Relaxed surfaces of ScTiSi (P4/nmm)

Miller indices refer to the conventional cell with roughly a = 3.9 Å, c = 7.2 Å. A slab's termination, or an adsorbate's site, needn't be the most stable one. Unless it was free, the lattice is the bulk crystal's, which may come from another functional.

A (001) slab (4 Sc, 4 Si and 4 Ti atoms, net moment 2.1 μB), relaxed in r2SCAN:
12
Lattice="3.8836 0 0 0 3.8836 0 0 0 27.1756" pbc="T T F"
Sc 0.971 0.971 7.549
Si 2.913 2.913 8.097
Ti 2.913 0.971 9.97
Ti 0.971 2.913 9.97
Si 0.971 0.971 11.829
Sc 2.913 2.913 12.49
Sc 0.971 0.971 14.685
Si 2.913 2.913 15.346
Ti 2.913 0.971 17.206
Ti 0.971 2.913 17.206
Si 0.971 0.971 19.079
Sc 2.913 2.913 19.626
